Relaxed structures from a DFT study of a vacancy of Hf next to a vacancy of O in HfSiO4 (I41/amd)

They can include metastable forms and reference structures, such as a clean host or a free molecule. Learned potentials proposed many of the starting structures, and made any amorphous part.

A periodic cell (Hf29O119Si30, charge -3, net moment 1 μB), relaxed in DD-r2SCAN (26.9% exact exchange):
178
Lattice="9.8282 3.2761 8.9057 3.2761 -9.8282 -8.9057 -3.2761 9.8282 -8.9057" pbc="T T T"
O 0.059 1.325 -15.681
Si 0.014 -0.001 -14.846
O 1.242 -3.349 -14.378
O 1.213 -0.001 -13.716
Si 0.008 3.284 -13.365
Hf 3.255 0.001 -13.336
O 3.281 -2.069 -12.942
O 3.305 2.073 -12.925
O 0.011 2.077 -12.286
O -0.004 4.482 -12.271
Si 3.283 -3.272 -11.871
Si 3.323 3.282 -11.855
O 4.478 -0.019 -11.451
O -2.069 6.535 -11.483
O 2.066 -0.003 -11.434
O 2.066 -3.24 -10.817
O 4.495 -3.24 -10.813
O 2.081 3.285 -10.819
O 4.507 3.278 -10.77
Si 3.278 -6.544 -10.381
Si 3.278 -0.005 -10.378
Hf 0.008 3.274 -10.396
Hf 6.69 3.28 -10.318
O 6.566 -1.221 -9.972
O 0.002 1.207 -9.966
O 6.532 1.184 -9.996
O 0.003 5.355 -9.975
O 3.269 -5.25 -9.415
O 3.294 -7.663 -9.279
O 3.277 -1.207 -9.309
O 3.268 1.203 -9.316
O 3.266 5.358 -9.321
Hf 3.272 -3.289 -8.897
Si 6.554 -0.002 -8.914
Hf 3.29 3.277 -8.914
Si -0.002 6.563 -8.907
O 1.189 -3.262 -8.49
O 5.349 -3.28 -8.491
O 1.206 3.275 -8.498
O 7.661 3.277 -8.525
O 5.245 3.281 -8.388
O 5.338 0.003 -7.857
O 1.215 6.569 -7.85
O 5.37 -6.527 -7.817
O 1.204 -0.008 -7.834
O 7.74 -0.02 -7.827
O -1.183 6.521 -7.818
Hf 3.274 -6.673 -7.488
Si 6.553 -3.277 -7.422
Hf 3.279 -0.006 -7.425
Si 0.006 3.271 -7.422
Si 6.54 3.28 -7.427
Hf 3.271 6.548 -7.419
O 3.272 -4.504 -7.036
O 3.282 -2.08 -6.993
O 3.241 2.059 -6.992
O 3.231 4.493 -6.993
O 9.881 1.949 -6.777
O 6.534 -2.071 -6.356
O -0.001 2.06 -6.36
O 0.026 4.472 -6.35
O 6.575 -4.478 -6.349
O 6.548 2.075 -6.331
O 6.548 4.484 -6.332
O -0.011 8.614 -6.342
Si 3.28 -3.317 -5.954
Hf 6.544 -6.542 -5.927
Hf 0.006 -0.003 -5.898
Hf 6.58 0.01 -5.949
Si 3.27 3.276 -5.94
Hf -0.018 6.536 -5.929
Hf 6.571 6.549 -5.932
O 4.506 0 -5.555
O 4.525 -6.48 -5.467
O 8.599 -0.053 -5.484
O 2.093 -0.011 -5.53
O 2.066 6.563 -5.52
O 4.48 6.556 -5.525
O 8.601 6.599 -5.481
O 2.074 -3.297 -4.88
O 4.487 -3.317 -4.879
O 8.618 -3.23 -4.882
O 2.071 3.269 -4.863
O 4.48 3.292 -4.877
O 2.052 9.805 -4.874
O 8.626 3.278 -4.834
Hf 6.557 -3.274 -4.455
Si 3.311 -0.007 -4.482
Si 9.831 -0.015 -4.459
Hf 6.57 3.278 -4.464
Si 3.275 6.558 -4.455
Hf -0.002 3.254 -4.438
O 6.6 -5.335 -4.019
O 6.534 -1.211 -4.033
O 0.059 1.198 -4.049
O 6.554 1.208 -4.028
O 0.027 5.341 -4.022
O 6.547 5.341 -4.035
O 6.534 7.758 -4.026
O 9.769 -5.308 -3.43
O 3.358 -1.224 -3.429
O 9.826 -1.208 -3.362
O 3.355 1.211 -3.427
O 9.822 1.197 -3.384
O 3.267 5.346 -3.392
O 3.286 7.762 -3.387
Hf 3.261 -3.29 -2.98
Hf 9.834 -3.286 -2.97
Si 6.56 -0.002 -2.972
Hf 3.264 3.277 -2.98
Hf 9.824 3.275 -2.984
Si 6.552 6.545 -2.966
Hf 3.28 9.85 -2.972
Si 0.042 -0.004 -2.916
O 5.335 -3.277 -2.551
O 7.75 -3.25 -2.554
O 11.902 -3.278 -2.572
O 1.208 3.281 -2.569
O 5.349 9.833 -2.579
O 5.335 3.275 -2.546
O 7.754 3.278 -2.539
O 1.35 -0.004 -2.015
O 5.358 0 -1.899
O 7.76 -0.003 -1.896
O 5.336 6.506 -1.911
O 7.768 6.517 -1.911
Hf 3.262 -0.003 -1.577
Si 6.546 -3.269 -1.487
Hf 9.833 0.001 -1.493
Si 6.543 3.276 -1.481
Hf 3.278 6.551 -1.486
Si 6.554 9.815 -1.481
O 9.8 -4.455 -1.084
O 3.247 -2.051 -1.064
O 9.83 -2.053 -1.053
O 3.248 2.046 -1.064
O 9.816 2.068 -1.063
O 3.271 4.469 -1.077
O 6.542 8.522 -0.515
O 6.54 -2.058 -0.423
O 6.543 2.061 -0.419
O 6.55 4.474 -0.405
O 6.578 10.934 -0.379
Si 9.822 -3.272 0.003
Hf 6.531 0.003 -0.003
Si 3.271 3.263 -0.003
Si 9.823 3.274 0.006
Hf 6.555 6.561 0.006
O 4.391 -0.001 0.389
O 8.597 0.004 0.423
O 4.479 6.538 0.414
O 8.628 6.547 0.416
O 4.493 3.264 1.049
O 8.604 -3.273 1.062
O 11.009 -3.255 1.087
O 8.613 3.273 1.071
Hf 6.554 9.946 1.415
Si 3.221 0 1.5
Si 9.812 0.002 1.485
Hf 6.549 3.289 1.497
O 6.523 -1.201 1.888
O 6.517 1.204 1.892
O 6.551 5.355 1.915
O 6.554 7.778 1.867
O 9.819 1.211 2.548
O 9.809 -1.202 2.553
O 3.274 1.211 2.57
Si 6.531 0 2.967
Si 6.552 6.594 2.954
O 5.348 3.281 3.363
O 7.758 3.271 3.394
O 7.75 0.004 4.016
O 7.761 6.574 4.023
Hf 9.826 0.015 4.46
Si 6.54 3.281 4.464
O 9.888 2.07 4.857
O 6.488 2.042 5.477
O 8.51 3.275 6.765

A periodic cell (Hf29O119Si30), relaxed in r2SCAN:
178
Lattice="9.8719 3.2906 8.956 3.2906 -9.8719 -8.956 -3.2906 9.8719 -8.956" pbc="T T T"
Hf -0.001 0.013 -17.896
O 0.008 1.21 -16.003
Si 0.002 0.005 -14.918
O 1.216 -3.271 -14.511
O 1.219 0.032 -13.848
Hf 3.276 -0.012 -13.424
Si 0.001 3.297 -13.412
O 3.293 -2.079 -13.02
O 3.348 2.055 -13.018
O 0 2.086 -12.339
O 0.001 4.512 -12.347
Si 3.306 -3.305 -11.954
Si 3.323 3.282 -11.955
O 2.077 0.004 -11.522
O 4.511 -0.008 -11.5
O -2.077 6.598 -11.53
O 4.526 -3.319 -10.886
O 2.114 3.273 -10.872
O 4.559 3.295 -10.901
O 2.119 -3.261 -10.848
Hf 0.015 3.303 -10.457
Si 3.287 0.002 -10.442
Hf 6.575 3.194 -10.37
Si 3.12 -6.491 -10.327
O 6.585 -1.256 -10.016
O 6.59 1.148 -10.042
O 0.001 1.209 -10.028
O -0.023 5.37 -10.017
O 3.205 -7.779 -9.355
O 3.298 -1.205 -9.362
O 3.284 1.217 -9.369
O 3.308 5.352 -9.346
O 3.368 -5.335 -9.245
Hf 3.302 3.285 -8.962
Si 0.005 6.592 -8.956
Hf 3.302 -3.263 -8.923
Si 6.585 -0.043 -8.935
O 5.377 -3.29 -8.558
O 1.241 3.302 -8.584
O 1.222 -3.289 -8.537
O 5.36 3.148 -8.508
O 7.804 3.182 -8.505
O 5.361 -6.645 -7.861
O 1.209 -0.04 -7.892
O 5.362 0.007 -7.881
O 7.804 -0.012 -7.879
O -1.199 6.594 -7.868
O 1.239 6.613 -7.895
Si 6.58 -3.301 -7.458
Hf 3.291 0.005 -7.46
Si 0.032 3.296 -7.511
Hf 3.309 6.579 -7.503
Hf 3.302 -6.574 -7.404
Si 6.579 3.237 -7.439
O 3.303 -4.499 -6.991
O 3.315 -2.068 -7.037
O 3.257 2.084 -7.039
O 9.892 2.084 -7.035
O 3.322 4.517 -7.037
O 0.084 2.067 -6.457
O 0.081 4.522 -6.451
O 6.51 -4.544 -6.433
O 6.543 -2.059 -6.434
O 6.53 4.488 -6.408
O 0.01 8.667 -6.399
O 6.592 2.054 -6.342
Hf 6.568 -6.557 -5.969
Hf 0.001 0.001 -5.992
Hf 6.587 -0.038 -5.966
Si 3.297 3.295 -5.964
Hf -0.008 6.595 -5.978
Hf 6.601 6.576 -5.984
Si 3.331 -3.271 -5.938
O 2.064 -0.016 -5.562
O 4.492 0.024 -5.552
O 8.663 0.014 -5.554
O 2.098 6.618 -5.576
O 4.512 6.612 -5.602
O 4.499 -6.611 -5.534
O 8.655 6.583 -5.523
O 8.555 -3.324 -5.124
O 2.08 -3.259 -4.899
O 4.525 -3.265 -4.853
O 2.088 3.303 -4.875
O 4.501 3.27 -4.875
O 8.65 3.327 -4.894
O 2.075 9.707 -4.821
O 4.523 9.71 -4.825
Hf -0.025 3.302 -4.614
Si 3.274 0.003 -4.485
Si 9.874 0.009 -4.459
Hf 6.576 3.273 -4.474
Si 3.308 6.562 -4.497
Hf 6.712 -3.309 -4.423
O 6.534 -5.395 -4.08
O 6.552 -1.214 -4.094
O -0.009 1.237 -4.089
O 6.573 1.216 -4.055
O -0.019 5.372 -4.101
O 6.562 5.353 -4.063
O 6.596 7.785 -4.063
O 3.264 -1.195 -3.392
O 3.24 1.221 -3.408
O 9.885 1.294 -3.437
O 3.305 5.331 -3.436
O 3.316 7.739 -3.374
O 9.868 -1.101 -3.323
Hf 3.312 -3.281 -2.989
Si 6.569 -0.019 -3.021
Hf 3.248 3.276 -2.987
Hf 9.864 3.309 -2.976
Si 6.585 6.571 -2.985
Hf 3.297 9.78 -2.935
O 7.734 -3.319 -2.609
O 0.84 3.311 -2.62
O 7.764 3.253 -2.558
O 5.285 -3.313 -2.487
O 5.318 3.234 -2.538
O 5.369 9.881 -2.548
O 11.455 -2.899 -2.025
O 1.16 0.014 -1.909
O 5.349 -0.018 -1.939
O 7.773 -0.01 -1.93
O 5.369 6.575 -1.909
O 7.801 6.58 -1.913
Hf 9.916 -0.006 -1.603
Si 6.583 -3.339 -1.527
Hf 3.247 -0.008 -1.507
Si 6.554 3.238 -1.482
Hf 3.293 6.544 -1.482
Si 6.593 9.899 -1.487
O 10.5 -2.255 -1.09
O 3.265 -2.053 -1.059
O 3.208 2.072 -1.106
O 9.863 2.063 -1.101
O 3.204 4.469 -1.103
O 9.844 -4.754 -0.966
O 6.568 4.505 -0.456
O 6.564 -2.11 -0.433
O 6.593 8.68 -0.417
O 6.587 11.113 -0.415
O 6.581 2.051 -0.339
Hf 6.585 -0.088 -0.139
Si 9.965 -3.491 -0.034
Si 3.252 3.267 -0.006
Si 9.871 3.269 -0.015
Hf 6.593 6.633 0.001
O 8.658 -0.08 0.364
O 2.091 0.022 0.417
O 4.539 0.054 0.413
O 4.511 6.546 0.415
O 8.681 6.582 0.389
O 8.701 -3.19 0.95
O 4.507 3.294 1.023
O 11.106 -3.432 1.134
O 8.644 3.281 1.054
Hf 6.573 3.477 1.413
Si 3.317 0.018 1.488
Si 9.863 -0.024 1.468
Hf 6.591 9.871 1.517
O 6.593 -1.061 1.83
O 6.644 5.429 1.844
O 6.635 7.816 1.902
O 9.897 -1.229 2.56
O 3.35 1.217 2.58
O 9.793 1.195 2.551
O 6.583 1.492 2.602
Si 6.616 6.605 3.031
Si 6.588 -0.082 3.091
O 7.825 3.448 3.417
O 5.34 3.451 3.401
Si 6.579 2.606 3.963
O 7.919 6.562 3.953
Hf 9.904 -0.012 4.486
O 9.835 2.085 4.878
O 6.575 2.063 5.464
Si 9.827 3.317 5.946
O 8.586 3.331 6.993

A periodic cell (Hf29O119Si30, charge -2), relaxed in r2SCAN:
178
Lattice="9.8719 3.2906 8.956 3.2906 -9.8719 -8.956 -3.2906 9.8719 -8.956" pbc="T T T"
O -0.011 1.217 -16.01
O 1.217 -3.275 -14.534
O 1.221 0.051 -13.863
Hf 3.269 -0.012 -13.422
Si -0.01 3.282 -13.435
O 3.273 -2.068 -13.005
O 3.341 2.058 -13.012
O -0.004 4.496 -12.359
O -0.008 2.077 -12.348
Si 3.296 -3.295 -11.941
Si 3.317 3.285 -11.95
O 2.079 0.008 -11.522
O 4.508 0.001 -11.492
O -2.076 6.599 -11.535
O 4.517 -3.303 -10.874
O 2.107 3.268 -10.863
O 4.556 3.319 -10.899
O 2.103 -3.275 -10.846
Si 3.294 -6.583 -10.463
Si 3.283 -0.001 -10.436
Hf 0.008 3.285 -10.446
Hf 6.578 3.303 -10.346
O 6.579 -1.224 -10.012
O 0.003 1.203 -10.019
O 6.58 1.199 -10.042
O -0.027 5.363 -10.023
O 3.291 -7.798 -9.361
O 3.276 -5.375 -9.353
O 3.297 -1.213 -9.362
O 3.281 1.218 -9.367
O 3.28 5.347 -9.346
Si 0.002 6.587 -8.959
Hf 3.296 -9.85 -8.937
Hf 3.266 -3.301 -8.947
Si 6.578 0 -8.944
Hf 3.276 3.288 -8.944
O 5.36 -3.304 -8.566
O 1.216 3.298 -8.564
O 1.214 -3.224 -8.499
O 5.354 3.209 -8.502
O 7.796 3.219 -8.504
O 5.365 -6.615 -7.892
O 1.211 -0.05 -7.891
O 5.358 0.03 -7.885
O 7.8 0.016 -7.889
O 5.356 6.518 -7.873
O -1.208 6.596 -7.882
O 1.23 6.613 -7.897
Hf 3.262 -6.579 -7.483
Si 6.563 -3.293 -7.466
Hf 3.287 -0.009 -7.459
Si 0.01 3.295 -7.462
Hf 3.305 6.567 -7.469
Si 6.575 3.26 -7.432
O 3.302 -4.51 -7.036
O 3.328 -2.078 -7.037
O 3.249 2.076 -7.039
O 9.885 2.092 -7.036
O 3.274 4.506 -7.029
O 6.507 -4.534 -6.437
O 6.52 -2.048 -6.446
O 0.071 2.046 -6.446
O 6.584 2.059 -6.356
O 0.062 4.54 -6.439
O 6.564 4.487 -6.379
O 0.01 8.663 -6.389
Hf 6.553 -6.554 -5.976
Si 3.33 -3.294 -5.959
Hf 0.014 0.028 -5.978
Hf 6.592 -0.03 -5.974
Si 9.865 3.306 -5.962
Hf -0.005 6.567 -5.975
Hf 6.582 6.58 -6.012
Si 3.25 3.285 -5.95
O 4.487 -6.616 -5.561
O 2.081 -0.032 -5.563
O 4.502 0.014 -5.553
O 8.664 0.009 -5.574
O 2.092 6.63 -5.56
O 4.502 6.623 -5.557
O 8.644 6.579 -5.552
O 8.536 -3.312 -5.136
O 2.083 -3.294 -4.913
O 4.521 -3.293 -4.866
O 2.056 3.291 -4.864
O 4.497 3.275 -4.905
O 8.642 3.333 -4.899
O 2.068 9.727 -4.811
O 4.515 9.724 -4.817
Si 3.288 -0.009 -4.481
Si 9.878 0.015 -4.475
Hf 6.57 3.28 -4.472
Si 3.295 6.58 -4.47
Hf 6.7 -3.311 -4.426
Hf -0.122 3.291 -4.413
O 6.505 -5.396 -4.082
O 6.56 -1.215 -4.094
O 0.065 1.197 -4.08
O 6.581 1.211 -4.061
O 0.031 5.389 -4.084
O 6.562 5.357 -4.055
O 6.599 7.793 -4.067
O 9.876 1.313 -3.498
O 3.267 -1.216 -3.401
O 9.889 -1.119 -3.37
O 3.279 1.199 -3.399
O 3.314 5.355 -3.413
O 3.292 7.766 -3.358
Hf 3.307 -3.298 -2.995
Si 6.573 -0.02 -3.018
Hf 3.272 3.279 -2.994
Hf 9.865 3.278 -2.972
Si 6.584 6.58 -2.992
Hf 3.292 9.815 -2.922
O 7.706 -3.358 -2.624
O 12.038 -3.312 -2.617
O 5.363 3.234 -2.561
O 7.785 3.252 -2.553
O 5.271 -3.29 -2.475
O 1.31 3.301 -2.47
O 5.365 9.884 -2.543
O 1.178 -0.004 -1.897
O 5.354 -0.035 -1.939
O 7.768 -0.001 -1.921
O 5.371 6.602 -1.911
O 7.8 6.583 -1.915
Hf 9.891 -0.132 -1.581
Si 6.578 -3.339 -1.518
Hf 3.266 -0.003 -1.502
Si 6.57 3.239 -1.485
Hf 3.287 6.55 -1.475
Si 6.593 9.905 -1.493
O 3.261 -2.057 -1.061
O 3.322 2.052 -1.067
O 9.866 2.05 -1.11
O 3.335 4.494 -1.066
O 9.86 -4.645 -0.982
O 9.825 -1.951 -0.831
O 6.574 4.507 -0.463
O 6.601 -2.116 -0.416
O 6.599 8.686 -0.429
O 6.588 11.116 -0.418
O 6.557 2.061 -0.339
Si 9.856 -3.329 -0.061
Hf 6.598 -0.085 -0.12
Si 9.872 3.244 -0.02
Si 3.294 3.272 -0.002
Hf 6.584 6.637 -0.01
O 2.097 0.017 0.425
O 4.549 0.032 0.427
O 4.497 6.583 0.411
O 8.667 6.581 0.406
O 8.56 0.119 0.494
O 11.067 -3.349 1.076
O 4.515 3.286 1.071
O 8.645 3.272 1.053
Hf 6.583 3.474 1.412
Si 3.322 0.009 1.496
Si 9.839 0.024 1.482
Hf 6.59 9.877 1.506
O 6.584 5.429 1.816
O 6.566 -1.073 1.855
O 6.583 7.824 1.868
O 9.854 -1.212 2.547
O 3.348 1.218 2.579
O 9.829 1.214 2.605
O 6.572 1.502 2.612
Si 6.582 6.612 2.992
Si 6.581 -0.074 3.099
O 5.33 3.465 3.427
O 7.823 3.459 3.419
O 7.919 6.561 3.822
Si 6.575 2.623 3.97
Hf 9.9 -0.007 4.476
O 9.826 2.067 4.909
O 6.58 2.083 5.469
Si 9.84 3.3 5.966
O 8.599 3.331 7.014

A periodic cell (Hf29O119Si30, charge -3, net moment 1 μB), relaxed in r2SCAN:
178
Lattice="9.8719 3.2906 8.956 3.2906 -9.8719 -8.956 -3.2906 9.8719 -8.956" pbc="T T T"
O 0.057 1.331 -15.777
Si 0.014 -0.001 -14.931
O 1.25 -3.363 -14.461
O 1.22 -0.001 -13.794
Hf 3.269 0.001 -13.411
Si 0.008 3.298 -13.44
O 3.296 -2.076 -13.017
O 3.321 2.08 -13
O 0.011 2.084 -12.354
O -0.004 4.503 -12.338
Si 3.298 -3.286 -11.939
Si 3.338 3.297 -11.921
O 2.073 -0.003 -11.501
O 4.5 -0.019 -11.518
O -2.077 6.566 -11.548
O 2.073 -3.254 -10.877
O 4.518 -3.253 -10.873
O 2.088 3.299 -10.879
O 4.529 3.293 -10.828
Hf 0.008 3.288 -10.454
Si 3.292 -6.574 -10.438
Si 3.293 -0.005 -10.437
Hf 6.722 3.295 -10.375
O 6.561 1.191 -10.054
O 6.596 -1.228 -10.03
O 0.002 1.215 -10.025
O 0.003 5.376 -10.033
O 3.283 -5.271 -9.467
O 3.291 -1.215 -9.36
O 3.282 1.211 -9.367
O 3.281 5.38 -9.372
O 3.307 -7.702 -9.329
Si 6.583 -0.003 -8.964
Hf 3.305 3.292 -8.965
Si -0.002 6.592 -8.957
Hf 3.286 -3.304 -8.946
O 7.701 3.292 -8.576
O 1.197 -3.276 -8.54
O 5.37 -3.294 -8.541
O 1.213 3.289 -8.547
O 5.266 3.295 -8.437
O 5.391 -6.555 -7.86
O 1.211 -0.009 -7.876
O 5.36 0.003 -7.9
O 7.777 -0.02 -7.87
O -1.19 6.549 -7.861
O 1.223 6.598 -7.893
Hf 3.289 -6.705 -7.532
Si 6.582 -3.291 -7.464
Hf 3.294 -0.006 -7.467
Si 0.006 3.285 -7.464
Si 6.57 3.294 -7.47
Hf 3.286 6.577 -7.461
O 3.287 -4.526 -7.078
O 3.296 -2.086 -7.033
O 3.254 2.066 -7.033
O 3.245 4.515 -7.034
O 9.923 1.958 -6.822
O 6.604 -4.5 -6.383
O 6.563 -2.078 -6.391
O -0.001 2.067 -6.393
O 6.58 2.082 -6.367
O 0.026 4.494 -6.384
O 6.579 4.506 -6.367
O -0.013 8.65 -6.377
Hf 6.572 -6.571 -5.961
Si 3.295 -3.333 -5.988
Hf 6.61 0.01 -5.982
Si 3.284 3.29 -5.974
Hf -0.019 6.565 -5.963
Hf 6.6 6.578 -5.965
Hf 0.006 -0.003 -5.932
O 2.099 -0.012 -5.562
O 4.527 0 -5.587
O 2.073 6.592 -5.553
O 4.502 6.585 -5.558
O 4.547 -6.51 -5.499
O 8.635 -0.052 -5.516
O 8.637 6.627 -5.513
O 2.081 -3.312 -4.906
O 4.509 -3.332 -4.905
O 8.654 -3.244 -4.907
O 2.078 3.284 -4.888
O 4.503 3.306 -4.904
O 8.662 3.293 -4.861
O 2.059 9.849 -4.9
Hf 6.586 -3.289 -4.48
Si 3.326 -0.007 -4.507
Si 9.875 -0.015 -4.484
Hf -0.002 3.268 -4.463
Hf 6.599 3.293 -4.49
Si 3.29 6.588 -4.481
O 6.563 -1.218 -4.058
O 0.059 1.205 -4.071
O 6.583 1.216 -4.053
O 6.576 5.363 -4.06
O 6.63 -5.357 -4.044
O 0.028 5.362 -4.046
O 6.563 7.795 -4.05
O 9.814 -5.329 -3.449
O 3.37 -1.232 -3.447
O 9.87 -1.215 -3.38
O 3.368 1.218 -3.444
O 9.865 1.205 -3.402
O 3.282 5.367 -3.409
O 3.301 7.799 -3.404
Hf 3.275 -3.304 -2.997
Hf 9.877 -3.301 -2.987
Si 6.59 -0.002 -2.989
Hf 3.278 3.292 -2.996
Hf 9.867 3.29 -3
Si 6.581 6.574 -2.983
Hf 3.294 9.894 -2.989
Si 0.043 -0.004 -2.931
O 5.357 -3.291 -2.567
O 7.787 -3.265 -2.57
O 11.953 -3.294 -2.588
O 1.215 3.294 -2.584
O 5.356 3.289 -2.562
O 7.79 3.293 -2.556
O 5.371 9.878 -2.595
O 1.355 -0.004 -2.015
O 5.381 0 -1.909
O 7.797 -0.002 -1.905
O 5.358 6.535 -1.92
O 7.805 6.545 -1.92
Hf 3.276 -0.003 -1.585
Si 6.574 -3.284 -1.496
Hf 9.877 0.001 -1.501
Si 6.572 3.29 -1.49
Hf 3.293 6.58 -1.495
Si 6.582 9.859 -1.488
O 9.844 -4.477 -1.092
O 3.261 -2.058 -1.072
O 9.874 -2.06 -1.061
O 3.262 2.053 -1.072
O 9.86 2.075 -1.071
O 3.285 4.49 -1.085
O 6.571 8.557 -0.517
O 6.569 -2.065 -0.423
O 6.572 2.068 -0.421
O 6.579 4.496 -0.406
O 6.606 10.988 -0.379
Si 9.865 -3.286 0.003
Hf 6.56 0.003 -0.003
Si 3.286 3.277 -0.003
Si 9.867 3.289 0.006
Hf 6.584 6.59 0.006
O 4.413 -0.001 0.39
O 8.633 0.004 0.423
O 4.501 6.566 0.414
O 8.664 6.576 0.417
O 8.64 -3.288 1.07
O 11.06 -3.27 1.095
O 4.515 3.28 1.057
O 8.65 3.287 1.079
Hf 6.583 9.992 1.421
Si 3.232 0 1.506
Si 9.855 0.002 1.493
Hf 6.578 3.304 1.505
O 6.552 -1.208 1.896
O 6.546 1.211 1.901
O 6.58 5.376 1.925
O 6.583 7.815 1.876
O 9.853 -1.209 2.57
O 3.288 1.219 2.586
O 9.863 1.219 2.566
Si 6.56 0 2.983
Si 6.581 6.624 2.971
O 5.37 3.295 3.38
O 7.795 3.285 3.413
O 7.787 0.004 4.041
O 7.798 6.603 4.047
Hf 9.87 0.015 4.485
Si 6.57 3.296 4.489
O 9.933 2.078 4.885
O 6.517 2.048 5.509
O 8.548 3.29 6.811
